Relaxed surfaces of MnHfO3 (R3c)

Miller indices refer to the conventional cell with roughly a = 5.4 Å, c = 14.2 Å. A slab's termination, or an adsorbate's site, needn't be the most stable one. Unless it was free, the lattice is the bulk crystal's, which may come from another functional.

A (11-20) slab (8 Hf, 8 Mn and 24 O atoms), relaxed in r2SCAN+U:
40
Lattice="5.7117 0 0 0.6259 7.8281 0 0 0 25.2381" pbc="T T F"
O 5.216 7.365 7.647
O 1.205 4.179 7.87
O 2.73 1.948 7.972
Mn 0.754 6.071 8.435
Mn 0.552 2.225 8.474
Hf 3.058 0.07 8.642
Hf 2.961 3.841 8.747
O 3.117 5.885 9.094
O 0.977 0.382 9.435
O 4.81 3.25 9.616
O 3.845 0.357 10.426
O 2.016 3.303 10.389
O 5.957 5.849 10.555
Mn 3.763 6.153 11.227
Hf 0.744 7.809 11.214
Hf 5.975 3.944 11.261
Mn 3.499 2.18 11.373
O 5.669 1.915 11.924
O 4.115 4.295 12.192
O 2.314 7.182 12.324
O 5.17 7.182 12.913
O 1.259 4.296 13.047
O 2.812 1.915 13.315
Mn 0.643 2.181 13.866
Hf 3.119 3.944 13.979
Mn 0.907 6.154 14.011
Hf 3.6 7.809 14.023
O 3.102 5.85 14.683
O 0.99 0.357 14.811
O 4.873 3.304 14.849
O 1.954 3.25 15.623
O 3.835 0.383 15.801
O 5.974 5.887 16.146
Hf 5.817 3.842 16.493
Hf 0.204 0.071 16.596
Mn 3.407 2.225 16.766
Mn 3.612 6.074 16.803
O 5.584 1.949 17.266
O 4.061 4.182 17.368
O 2.365 7.372 17.59
